Relaxed structures from a DFT study of these cases:
- rutile TiO2 with 1 Mg for Ti and 1 O vacancy in 16 formula units; lowest arrangement found, stress-free
- anatase TiO2 with 1 Mg for Ti and 1 O vacancy in 16 formula units; lowest arrangement found, stress-free
- α-PbO2-type TiO2 with 1 Mg for Ti and 1 O vacancy in 16 formula units; lowest arrangement found, stress-free
- brookite TiO2 with 1 Mg for Ti and 1 O vacancy in 16 formula units; lowest arrangement found, stress-free

They can include metastable forms, forms that only their symmetry keeps from distorting, and reference structures, such as a clean host or a free molecule. Many lattices were held, and may come from another functional. Learned potentials proposed many of the starting structures, and made any amorphous part.

A crystal, started in the rutile structure (MgTi15O31), loosely relaxed in PBEsol with the lattice free:
{"group": "Cm", "cell": {"a": 11.804, "b": 12.915, "c": 8.834, "beta": 131.83}, "sites": [["Mg", "2a", 0.12, 0, 0.9868], ["O", "2a", 0.0948, 0.5, 0.2064], ["O", "2a", 0.1129, 0, 0.2151], ["O", "2a", 0.1511, 0, 0.7875], ["O", "2a", 0.3443, 0.5, 0.1867], ["O", "2a", 0.3466, 0, 0.183], ["O", "2a", 0.3931, 0.5, 0.8093], ["O", "2a", 0.4112, 0, 0.8137], ["O", "4b", 0.0971, 0.2484, 0.6924], ["O", "4b", 0.1237, 0.1585, 0.9969], ["O", "4b", 0.1239, 0.4031, 0.5077], ["O", "4b", 0.1244, 0.3534, 0.9931], ["O", "4b", 0.1261, 0.0975, 0.4971], ["O", "4b", 0.1524, 0.2513, 0.3036], ["O", "4b", 0.3471, 0.25, 0.6931], ["O", "4b", 0.3727, 0.1527, 0.9957], ["O", "4b", 0.3743, 0.4034, 0.5009], ["O", "4b", 0.3752, 0.3506, 0.998], ["O", "4b", 0.3834, 0.0967, 0.5084], ["O", "4b", 0.4014, 0.2507, 0.3034], ["Ti", "2a", 0.1325, 0.5, 0.0468], ["Ti", "2a", 0.2616, 0.5, 0.5354], ["Ti", "2a", 0.2651, 0, 0.5201], ["Ti", "2a", 0.3586, 0, 0.9766], ["Ti", "2a", 0.4161, 0.5, 0.0474], ["Ti", "2a", 0.4751, 0, 0.4478], ["Ti", "2a", 0.4998, 0.5, 0.5018], ["Ti", "4b", 0.1153, 0.2476, 0.4921], ["Ti", "4b", 0.241, 0.2495, 0.9882], ["Ti", "4b", 0.3663, 0.2516, 0.4932], ["Ti", "4b", 0.4934, 0.2523, 0.9885]]}

A crystal, started in the rutile structure (MgTi15O31), relaxed in PBEsol with the lattice free:
{"group": "Cm", "cell": {"a": 11.813, "b": 12.914, "c": 8.823, "beta": 131.97}, "sites": [["Mg", "2a", 0.1559, 0, 0.5409], ["O", "2a", 0.0933, 0, 0.6977], ["O", "2a", 0.0965, 0.5, 0.6833], ["O", "2a", 0.1582, 0, 0.3107], ["O", "2a", 0.1623, 0.5, 0.3134], ["O", "2a", 0.3454, 0.5, 0.7075], ["O", "2a", 0.3794, 0, 0.7167], ["O", "2a", 0.3984, 0, 0.298], ["O", "4b", 0.0998, 0.2506, 0.1958], ["O", "4b", 0.1252, 0.1543, 0.4979], ["O", "4b", 0.1259, 0.0974, 0.002], ["O", "4b", 0.1261, 0.3488, 0.4978], ["O", "4b", 0.1429, 0.4031, 0.0172], ["O", "4b", 0.1548, 0.2505, 0.805], ["O", "4b", 0.3502, 0.2467, 0.1951], ["O", "4b", 0.3762, 0.1531, 0.4989], ["O", "4b", 0.378, 0.0965, 0.9986], ["O", "4b", 0.3782, 0.352, 0.4965], ["O", "4b", 0.3799, 0.4034, 0.0142], ["O", "4b", 0.4055, 0.2498, 0.8056], ["Ti", "2a", 0.0061, 0.5, 0.0014], ["Ti", "2a", 0.0141, 0, 0.0302], ["Ti", "2a", 0.1058, 0.5, 0.467], ["Ti", "2a", 0.2299, 0.5, 0.9535], ["Ti", "2a", 0.241, 0, 0.9822], ["Ti", "2a", 0.3689, 0, 0.494], ["Ti", "2a", 0.3807, 0.5, 0.5449], ["Ti", "4b", 0.1218, 0.25, 0.0029], ["Ti", "4b", 0.2444, 0.2473, 0.4984], ["Ti", "4b", 0.369, 0.2486, 0.9981], ["Ti", "4b", 0.4971, 0.253, 0.4975]]}

A crystal, started in the rutile structure (MgTi15O31), relaxed in r2SCAN+rVV10 with the lattice free:
{"group": "Cm", "cell": {"a": 11.847, "b": 12.896, "c": 8.819, "beta": 132.14}, "sites": [["Mg", "2a", 0.1546, 0, 0.5393], ["O", "2a", 0.0928, 0, 0.6965], ["O", "2a", 0.0959, 0.5, 0.6843], ["O", "2a", 0.1575, 0, 0.3105], ["O", "2a", 0.1605, 0.5, 0.3126], ["O", "2a", 0.3454, 0.5, 0.7073], ["O", "2a", 0.3772, 0, 0.716], ["O", "2a", 0.398, 0, 0.2979], ["O", "4b", 0.0989, 0.2506, 0.1952], ["O", "4b", 0.1245, 0.154, 0.4976], ["O", "4b", 0.1252, 0.0974, 0.0014], ["O", "4b", 0.1255, 0.3487, 0.4983], ["O", "4b", 0.1427, 0.4031, 0.0178], ["O", "4b", 0.1543, 0.2506, 0.8054], ["O", "4b", 0.3495, 0.2463, 0.195], ["O", "4b", 0.3755, 0.153, 0.499], ["O", "4b", 0.3769, 0.3519, 0.4955], ["O", "4b", 0.3772, 0.0966, 0.9984], ["O", "4b", 0.3797, 0.4033, 0.0147], ["O", "4b", 0.4049, 0.2499, 0.8056], ["Ti", "2a", 0.0063, 0.5, 0.0011], ["Ti", "2a", 0.0137, 0, 0.0296], ["Ti", "2a", 0.1061, 0.5, 0.468], ["Ti", "2a", 0.2305, 0.5, 0.9549], ["Ti", "2a", 0.2418, 0, 0.9828], ["Ti", "2a", 0.3684, 0, 0.4939], ["Ti", "2a", 0.3807, 0.5, 0.5442], ["Ti", "4b", 0.1258, 0.2495, 0.0032], ["Ti", "4b", 0.2458, 0.2471, 0.4987], ["Ti", "4b", 0.373, 0.2485, 0.9986], ["Ti", "4b", 0.499, 0.2531, 0.4983]]}

A crystal, started in the rutile structure (MgTi15O31), relaxed in LDA with the lattice free:
{"group": "Cm", "cell": {"a": 11.724, "b": 12.801, "c": 8.744, "beta": 132.06}, "sites": [["Mg", "2a", 0.155, 0, 0.5398], ["O", "2a", 0.0927, 0, 0.6968], ["O", "2a", 0.0957, 0.5, 0.6835], ["O", "2a", 0.1567, 0, 0.31], ["O", "2a", 0.1617, 0.5, 0.3129], ["O", "2a", 0.3441, 0.5, 0.7079], ["O", "2a", 0.3788, 0, 0.7171], ["O", "2a", 0.3968, 0, 0.2967], ["O", "4b", 0.0989, 0.2506, 0.1954], ["O", "4b", 0.1246, 0.154, 0.4977], ["O", "4b", 0.1249, 0.0976, 0.0012], ["O", "4b", 0.1251, 0.3489, 0.4977], ["O", "4b", 0.143, 0.4029, 0.0184], ["O", "4b", 0.1539, 0.2506, 0.8048], ["O", "4b", 0.3496, 0.2465, 0.1951], ["O", "4b", 0.3754, 0.1529, 0.4986], ["O", "4b", 0.3766, 0.3519, 0.4962], ["O", "4b", 0.3776, 0.0967, 0.9989], ["O", "4b", 0.3793, 0.403, 0.0143], ["O", "4b", 0.4046, 0.2498, 0.8051], ["Ti", "2a", 0.0063, 0.5, 0.0025], ["Ti", "2a", 0.0133, 0, 0.0284], ["Ti", "2a", 0.1056, 0.5, 0.468], ["Ti", "2a", 0.2302, 0.5, 0.955], ["Ti", "2a", 0.2418, 0, 0.9832], ["Ti", "2a", 0.368, 0, 0.4934], ["Ti", "2a", 0.3803, 0.5, 0.5448], ["Ti", "4b", 0.1261, 0.2499, 0.0028], ["Ti", "4b", 0.2466, 0.2474, 0.4985], ["Ti", "4b", 0.3737, 0.249, 0.9988], ["Ti", "4b", 0.4996, 0.2531, 0.4984]]}

A crystal, started in the columbite structure (1 Mg, 31 O and 15 Ti atoms), loosely relaxed in PBEsol with the lattice free:
47
Lattice="4.5691 5.5183 0.0295 4.5243 -5.4812 -0.0017 -0.0299 -0.0279 -9.826" pbc="T T T"
O 7.979 -0.627 -9.557
O 3.229 -3.42 -9.419
O 3.426 -0.687 -9.38
O 3.185 1.997 -9.337
Ti 4.258 -4.867 -8.77
Ti 2.222 -1.842 -8.554
Mg 6.79 -1.795 -8.593
Ti 4.511 0.925 -8.538
O 0.971 -0.631 -7.787
O 5.45 -0.637 -7.693
O 5.731 2.107 -7.722
O 3.284 -2.121 -6.978
O 8.015 0.669 -6.977
O 3.431 0.664 -6.909
O 3.264 3.34 -6.847
Ti 4.54 -0.947 -6.148
Ti 6.765 1.796 -6.095
Ti 4.478 4.52 -6.116
Ti 2.441 1.816 -5.851
O 5.766 -2.115 -5.288
O 1.009 0.692 -5.335
O 5.772 3.424 -5.296
O 5.564 0.662 -5.249
O 3.261 -3.388 -4.527
O 3.473 -0.626 -4.469
O 8.013 -0.63 -4.49
O 3.365 2.11 -4.369
Ti 4.558 -4.493 -3.701
Ti 2.307 -1.808 -3.722
Ti 6.796 -1.741 -3.61
Ti 4.606 0.885 -3.523
O 5.753 -3.381 -2.854
O 1.024 -0.641 -2.909
O 5.559 -0.64 -2.785
O 5.768 2.113 -2.797
O 3.265 -2.088 -2.052
O 8.043 0.692 -2.065
O 3.484 0.678 -2.004
O 3.298 3.405 -2.029
Ti 4.624 4.519 -1.315
Ti 6.816 1.791 -1.189
Ti 4.486 -1 -1.119
Ti 2.25 1.818 -1.13
O 5.679 -2.145 -0.408
O 1.008 0.623 -0.402
O 5.763 3.418 -0.366
O 5.557 0.659 -0.343

A crystal, started in the columbite structure (1 Mg, 31 O and 15 Ti atoms), relaxed in PBEsol with the lattice free:
47
Lattice="4.563 5.516 0.0134 4.5204 -5.4808 0.0271 -0.0437 0.0123 -9.8145" pbc="T T T"
O 3.259 -3.406 -9.372
O 3.447 -0.606 -9.422
O 3.237 2.16 -9.374
O 7.987 -0.642 -9.326
Ti 6.584 -1.767 -8.803
Ti 4.485 1.012 -8.567
Ti 4.499 -4.519 -8.49
Ti 2.221 -1.737 -8.547
O 1.031 -0.603 -7.805
O 5.547 -0.618 -7.767
O 5.801 -3.313 -7.699
O 5.698 2.169 -7.706
O 3.293 -2.064 -6.952
O 3.494 0.72 -6.941
O 8.011 0.696 -6.929
Ti 4.523 -0.93 -6.122
Ti 6.787 1.86 -6.107
Ti 2.15 1.708 -6.016
Mg 4.64 4.719 -6.034
O 5.89 -2.051 -5.393
O 5.585 0.65 -5.304
O 1.071 0.65 -5.16
O 5.829 3.354 -5.229
O 3.34 2.139 -4.556
O 3.311 -3.403 -4.481
O 3.513 -0.65 -4.525
O 8.009 -0.584 -4.36
Ti 2.208 -1.798 -3.724
Ti 6.857 -1.746 -3.653
Ti 4.608 0.994 -3.709
Ti 4.426 -4.541 -3.553
O 5.55 -0.632 -2.859
O 5.752 -3.397 -2.809
O 1.018 -0.676 -2.796
O 5.781 2.092 -2.808
O 3.492 0.662 -2.087
O 3.286 -2.101 -2.033
O 3.312 3.399 -2.03
O 8.031 0.67 -1.943
Ti 4.398 -0.872 -1.308
Ti 2.218 1.761 -1.275
Ti 4.544 4.532 -1.178
Ti 6.795 1.836 -1.12
O 5.693 -2.079 -0.461
O 1.031 0.659 -0.39
O 5.57 0.678 -0.368
O 5.79 3.416 -0.354

A crystal, started in the columbite structure (1 Mg, 31 O and 15 Ti atoms), loosely relaxed in r2SCAN+rVV10 with the lattice free:
47
Lattice="4.5568 5.5137 0.0136 4.5199 -5.4831 0.0254 -0.0421 0.0107 -9.8225" pbc="T T T"
O 3.262 -3.405 -9.381
O 3.445 -0.605 -9.43
O 3.241 2.161 -9.386
O 7.982 -0.645 -9.337
Ti 6.58 -1.771 -8.803
Ti 2.217 -1.735 -8.553
Ti 4.482 1.01 -8.578
Ti 4.489 -4.532 -8.499
O 1.033 -0.604 -7.8
O 5.551 -0.617 -7.769
O 5.796 -3.316 -7.707
O 5.689 2.17 -7.711
O 3.296 -2.071 -6.961
O 3.49 0.713 -6.949
O 8.003 0.681 -6.933
Ti 4.521 -0.934 -6.128
Ti 6.781 1.854 -6.112
Ti 2.149 1.703 -6.025
Mg 4.634 4.713 -6.037
O 5.883 -2.058 -5.395
O 5.586 0.645 -5.304
O 1.07 0.643 -5.171
O 5.818 3.352 -5.233
O 3.339 2.14 -4.562
O 3.317 -3.396 -4.49
O 3.509 -0.646 -4.53
O 8.004 -0.587 -4.373
Ti 2.206 -1.797 -3.731
Ti 6.853 -1.747 -3.659
Ti 4.601 0.993 -3.712
Ti 4.427 -4.543 -3.565
O 5.551 -0.63 -2.858
O 5.747 -3.397 -2.814
O 1.023 -0.669 -2.798
O 5.773 2.096 -2.811
O 3.486 0.655 -2.088
O 3.289 -2.106 -2.037
O 8.022 0.662 -1.953
O 3.31 3.394 -2.033
Ti 4.401 -0.879 -1.307
Ti 2.215 1.758 -1.277
Ti 4.542 4.528 -1.183
Ti 6.794 1.83 -1.126
O 5.689 -2.087 -0.454
O 1.033 0.653 -0.389
O 5.57 0.67 -0.367
O 5.781 3.409 -0.352

A crystal, started in the columbite structure (1 Mg, 31 O and 15 Ti atoms), loosely relaxed in LDA with the lattice free:
47
Lattice="4.521 5.4557 0.0127 4.4897 -5.4298 0.0237 -0.0394 0.0099 -9.7407" pbc="T T T"
O 3.424 -0.602 -9.352
O 3.241 -3.372 -9.302
O 7.931 -0.639 -9.252
O 3.211 2.135 -9.31
Ti 6.537 -1.76 -8.736
Ti 2.208 -1.733 -8.48
Ti 4.455 0.988 -8.51
Ti 4.469 -4.49 -8.429
O 1.029 -0.597 -7.738
O 5.503 -0.615 -7.712
O 5.659 2.138 -7.655
O 5.767 -3.282 -7.646
O 3.272 -2.054 -6.899
O 3.47 0.705 -6.89
O 7.946 0.669 -6.877
Ti 4.494 -0.919 -6.076
Ti 6.739 1.838 -6.062
Ti 2.134 1.685 -5.977
Mg 4.593 4.66 -5.989
O 5.842 -2.04 -5.354
O 5.542 0.632 -5.269
O 5.772 3.312 -5.194
O 1.062 0.634 -5.119
O 3.485 -0.64 -4.488
O 3.312 2.117 -4.527
O 3.287 -3.365 -4.45
O 7.949 -0.585 -4.331
Ti 2.192 -1.785 -3.696
Ti 4.566 0.976 -3.687
Ti 6.798 -1.744 -3.628
Ti 4.398 -4.507 -3.534
O 5.712 -3.363 -2.798
O 1.012 -0.664 -2.772
O 5.507 -0.629 -2.841
O 5.734 2.07 -2.788
O 3.464 0.653 -2.077
O 3.26 -2.085 -2.019
O 3.28 3.359 -2.014
O 7.968 0.652 -1.929
Ti 4.374 -0.86 -1.295
Ti 2.205 1.746 -1.266
Ti 4.507 4.49 -1.167
Ti 6.747 1.82 -1.121
O 5.648 -2.069 -0.463
O 1.02 0.648 -0.385
O 5.524 0.658 -0.372
O 5.74 3.374 -0.349

A crystal, started in the brookite structure (1 Mg, 31 O and 15 Ti atoms), loosely relaxed in PBEsol with the lattice free:
47
Lattice="0.0231 5.469 5.127 0.0527 5.5033 -5.1634 -9.229 -0.0638 0.0264" pbc="T T T"
Ti -1.051 4.916 -4.382
O -9.047 6.235 -4.189
O -4.481 6.288 -3.498
Ti -5.752 4.957 -3.27
O -2.123 4.928 -2.825
O -2.418 7.657 -2.74
O -6.719 3.301 -2.367
O -7.06 6.024 -2.382
Ti -1.018 8.774 -1.988
Mg -1.278 3.279 -1.879
Ti -3.398 5.966 -1.927
O -9.072 1.803 -1.606
O -4.665 4.64 -1.628
O -9.056 7.353 -1.616
O -4.463 1.928 -0.935
O -0.073 4.683 -0.932
O -4.453 7.413 -0.932
Ti -5.769 3.209 -0.728
Ti -8.055 5.876 -0.673
Ti -5.862 8.6 -0.511
O -2.048 8.958 -0.279
O -2.494 6.111 -0.17
O -2.414 0.65 -0.129
O -2.164 3.401 -0.07
O -7.059 2.063 0.226
O -6.714 4.81 0.194
O -6.609 10.298 0.154
O -7.023 7.499 0.252
Ti -3.213 7.839 0.492
Ti -3.339 2.28 0.734
Ti -1.183 4.964 0.665
O -4.726 3.53 0.945
O -9.101 6.244 0.94
O -4.659 8.978 0.945
O -0.035 9.019 1.54
O -0.026 3.527 1.606
Ti -8.041 2.015 1.84
Ti -5.978 4.604 1.961
Ti -8.067 7.629 1.966
O -2.683 7.464 2.236
O -2.007 4.904 2.385
O -7.046 6.002 2.733
O -6.727 3.217 2.856
O -4.629 4.926 3.165
Ti -3.207 6.054 3.375
O -0.019 4.641 4.187
Ti -8.025 5.954 4.364

A crystal, started in the brookite structure (1 Mg, 31 O and 15 Ti atoms), loosely relaxed in PBEsol with the lattice free:
47
Lattice="-0.0237 5.4628 5.1367 -0.0346 5.4893 -5.1649 -9.2092 0.0491 -0.0097" pbc="T T T"
Ti -1.21 4.997 -4.399
O -9.131 6.358 -4.248
O -4.555 6.275 -3.569
Ti -5.828 4.861 -3.338
Ti -7.837 7.456 -3.252
O -2.156 4.916 -2.765
O -2.59 7.654 -2.778
O -6.736 3.37 -2.39
O -7.079 6.076 -2.439
O -9.199 7.817 -2.074
Ti -3.541 6.041 -1.989
Ti -1.114 3.308 -1.829
Ti -1.429 8.848 -1.789
O -9.113 1.982 -1.621
O -4.721 4.674 -1.644
O -4.502 1.929 -0.955
O -4.596 7.401 -0.965
O -0.197 4.633 -0.891
Ti -5.84 8.739 -0.76
Ti -5.848 3.33 -0.704
Mg -7.971 6.028 -0.64
O -2.536 6.208 -0.269
O -2.459 0.605 -0.194
O -2.115 3.355 -0.129
O -2.2 8.838 -0.137
O -7.083 2.145 0.147
O -6.767 10.397 0.141
O -6.681 4.793 0.232
O -7.137 7.725 0.174
Ti -1.353 5.134 0.533
Ti -3.416 2.252 0.695
Ti -3.505 7.669 0.768
O -4.677 3.546 0.948
O -4.753 9.026 0.921
O -9.197 6.344 0.985
O -4.511 6.273 1.6
O -0.139 9.041 1.635
Ti -8.111 7.67 1.788
Ti -5.811 4.928 1.854
O -2.004 4.793 2.307
O -2.525 7.604 2.373
O -6.71 3.363 2.724
O -7.111 6.099 2.716
Ti -3.48 6.084 3.329
O -4.668 4.667 3.514
O -0.142 4.673 4.195
Ti -8.042 6.015 4.37

A crystal, started in the brookite structure (1 Mg, 31 O and 15 Ti atoms), loosely relaxed in PBEsol with the lattice free:
47
Lattice="0.0285 5.4587 5.1374 0.0167 5.4601 -5.1389 -9.2077 -0.038 -0.0105" pbc="T T T"
Ti -1.166 4.975 -4.465
O -9.1 6.297 -4.26
O -4.435 6.242 -3.517
Ti -5.773 4.984 -3.286
O -2.067 4.896 -2.775
O -2.455 7.602 -2.761
O -6.992 6.126 -2.586
O -6.683 3.448 -2.328
Ti -1.119 3.29 -1.97
Ti -1.135 8.7 -1.855
Ti -3.364 5.992 -1.817
O -9.088 1.899 -1.72
O -9.087 7.38 -1.693
O -4.64 4.665 -1.622
O -4.492 7.369 -0.951
O -4.503 1.912 -0.929
O -0.192 4.678 -0.81
Mg -7.882 5.956 -0.846
Ti -5.777 8.686 -0.695
Ti -5.709 3.302 -0.592
O -2.18 3.248 -0.257
O -2.475 0.59 -0.195
O -2.44 6.08 -0.161
O -2.073 8.802 -0.173
O -7.082 2.148 0.137
O -6.638 4.816 0.242
O -6.674 10.323 0.153
O -7.125 7.576 0.25
Ti -1.376 4.613 0.572
Ti -3.457 2.076 0.729
Ti -3.37 7.691 0.724
O -4.68 8.977 0.931
O -4.645 3.515 0.991
O -0.085 3.62 1.627
O -4.474 6.271 1.637
O -0.02 9.026 1.602
Ti -7.985 2.228 1.837
Ti -5.785 4.942 1.858
Ti -7.772 7.81 1.963
O -2.104 4.885 2.377
O -2.438 7.622 2.374
O -7.104 6.096 2.682
O -6.723 3.357 2.769
Ti -3.401 5.936 3.239
O -4.672 4.633 3.538
O -0.057 4.677 4.186
Ti -8.002 5.966 4.431

A crystal, started in the brookite structure (1 Mg, 31 O and 15 Ti atoms), relaxed in PBEsol with the lattice free:
47
Lattice="0.0034 5.4307 5.131 -0.0023 5.4619 -5.164 -9.174 -0.0009 -0.005" pbc="T T T"
Ti -1.183 4.932 -4.435
O -9.075 6.294 -4.226
O -4.561 6.277 -3.548
Ti -5.791 4.91 -3.336
O -2.499 7.497 -2.805
O -2.113 4.852 -2.745
O -6.732 3.358 -2.406
O -7.249 6.165 -2.363
Ti -1.199 3.271 -1.863
Ti -3.38 6.025 -1.886
Mg -1.363 8.875 -1.923
O -9.102 1.891 -1.672
O -4.712 4.673 -1.656
O -4.477 1.919 -0.979
O -0.084 4.643 -0.976
O -4.502 7.373 -0.95
Ti -5.655 3.27 -0.785
Ti -5.8 8.679 -0.733
Ti -7.838 5.826 -0.615
O -2.478 0.593 -0.188
O -2.089 3.313 -0.183
O -2.468 6.056 -0.218
O -2.154 8.798 -0.092
O -7.03 2.141 0.084
O -7.135 7.564 0.098
O -6.715 10.303 0.148
O -6.675 4.771 0.213
Ti -3.394 2.159 0.749
Ti -1.165 4.878 0.681
Ti -3.361 7.686 0.666
O -4.655 3.526 0.917
O -9.071 6.26 0.852
O -4.74 8.986 0.94
O -4.503 6.249 1.619
O -0.086 8.98 1.616
Ti -7.891 2.237 1.652
O -0.059 3.452 1.679
Ti -5.69 4.911 1.94
Ti -8.014 7.648 1.857
O -2.135 4.961 2.285
O -2.5 7.605 2.385
O -7.069 6.023 2.712
O -6.677 3.291 2.758
Ti -3.363 5.992 3.246
O -4.657 4.622 3.521
O -0.076 4.59 4.248
Ti -8.04 5.906 4.369

A crystal, started in the brookite structure (1 Mg, 31 O and 15 Ti atoms), loosely relaxed in r2SCAN+rVV10 with the lattice free:
47
Lattice="0.0029 5.4314 5.1335 -0.0015 5.461 -5.1648 -9.1713 -0.0012 -0.004" pbc="T T T"
Ti -1.183 4.925 -4.441
O -9.076 6.294 -4.231
O -4.563 6.285 -3.541
Ti -5.789 4.917 -3.334
O -2.12 4.844 -2.75
O -2.488 7.494 -2.801
O -6.731 3.362 -2.406
O -7.241 6.164 -2.363
Ti -1.197 3.269 -1.864
Ti -3.377 6.02 -1.884
Mg -1.356 8.868 -1.922
O -9.102 1.887 -1.673
O -4.707 4.667 -1.658
O -4.479 1.912 -0.973
O -0.084 4.641 -0.972
O -4.504 7.368 -0.946
Ti -5.654 3.263 -0.781
Ti -5.796 8.68 -0.734
Ti -7.841 5.827 -0.616
O -2.473 0.6 -0.186
O -2.092 3.32 -0.181
O -2.466 6.058 -0.214
O -2.153 8.798 -0.102
O -7.027 2.136 0.088
O -7.131 7.563 0.1
O -6.678 4.771 0.212
O -6.716 10.298 0.151
Ti -1.172 4.884 0.688
Ti -3.362 7.691 0.669
Ti -3.384 2.164 0.753
O -4.648 3.532 0.916
O -9.075 6.267 0.852
O -4.733 8.994 0.939
O -4.505 6.256 1.624
O -0.084 8.985 1.624
Ti -7.893 2.239 1.656
O -0.058 3.455 1.685
Ti -5.689 4.912 1.935
Ti -8.006 7.649 1.86
O -2.138 4.945 2.295
O -2.493 7.597 2.386
O -7.065 6.029 2.713
O -6.679 3.3 2.758
Ti -3.36 5.99 3.249
O -4.655 4.619 3.518
O -0.073 4.581 4.246
Ti -8.039 5.901 4.371

A crystal, started in the brookite structure (1 Mg, 31 O and 15 Ti atoms), loosely relaxed in LDA with the lattice free:
47
Lattice="0.0027 5.3797 5.0858 -0.0025 5.4158 -5.1242 -9.0984 -0.0001 -0.0047" pbc="T T T"
Ti -1.175 4.878 -4.403
O -8.996 6.241 -4.191
O -4.521 6.229 -3.522
Ti -5.762 4.887 -3.297
O -2.467 7.432 -2.781
O -2.1 4.807 -2.725
O -6.678 3.331 -2.388
O -7.173 6.103 -2.36
Ti -1.188 3.246 -1.854
Ti -3.349 5.976 -1.869
Mg -1.349 8.795 -1.908
O -9.026 1.874 -1.656
O -4.675 4.637 -1.642
O -4.437 1.901 -0.971
O -0.084 4.608 -0.981
O -4.465 7.309 -0.949
Ti -5.611 3.245 -0.782
Ti -5.747 8.617 -0.724
Ti -7.777 5.779 -0.615
O -2.455 0.59 -0.182
O -2.073 3.284 -0.182
O -2.45 5.999 -0.211
O -2.137 8.72 -0.097
O -6.971 2.122 0.074
O -7.079 7.499 0.087
O -6.66 10.216 0.14
O -6.627 4.724 0.21
Ti -3.361 2.136 0.743
Ti -1.159 4.827 0.677
Ti -3.347 7.613 0.663
O -8.994 6.204 0.845
O -4.617 3.498 0.91
O -4.707 8.905 0.936
Ti -7.827 2.217 1.633
O -4.465 6.192 1.6
O -0.086 8.899 1.595
O -0.063 3.429 1.656
Ti -7.944 7.57 1.834
Ti -5.644 4.855 1.917
O -2.118 4.911 2.269
O -2.479 7.534 2.364
O -6.625 3.259 2.73
O -7.01 5.97 2.68
Ti -3.336 5.94 3.22
O -4.62 4.578 3.496
O -0.074 4.54 4.205
Ti -7.975 5.856 4.327
